Relaxed crystal structures

Cs2NiSb2 (Pnma), relaxed in r2SCAN:
{"group": "Pnma", "cell": {"a": 13.932, "b": 6.968, "c": 8.305}, "sites": [["Cs", "4c", 0.92, 0.25, 0.6662], ["Cs", "4c", 0.7374, 0.25, 0.0364], ["Ni", "4a", 0, 0, 0], ["Sb", "4c", 0.1334, 0.25, -0.0153], ["Sb", "4c", 0.9888, 0.25, 0.2171]]}

Cs2NiSb2 (I4/m), relaxed in r2SCAN:
{"group": "I4/m", "cell": {"a": 11.088, "c": 16.22}, "sites": [["Cs", "8h", 0.2073, 0.4253, 0], ["Cs", "4d", 0, 0.5, 0.25], ["Cs", "4e", 0, 0, 0.2267], ["Ni", "8h", 0.0725, 0.1492, 0], ["Sb", "16i", 0.2526, 0.0881, 0.086]]}
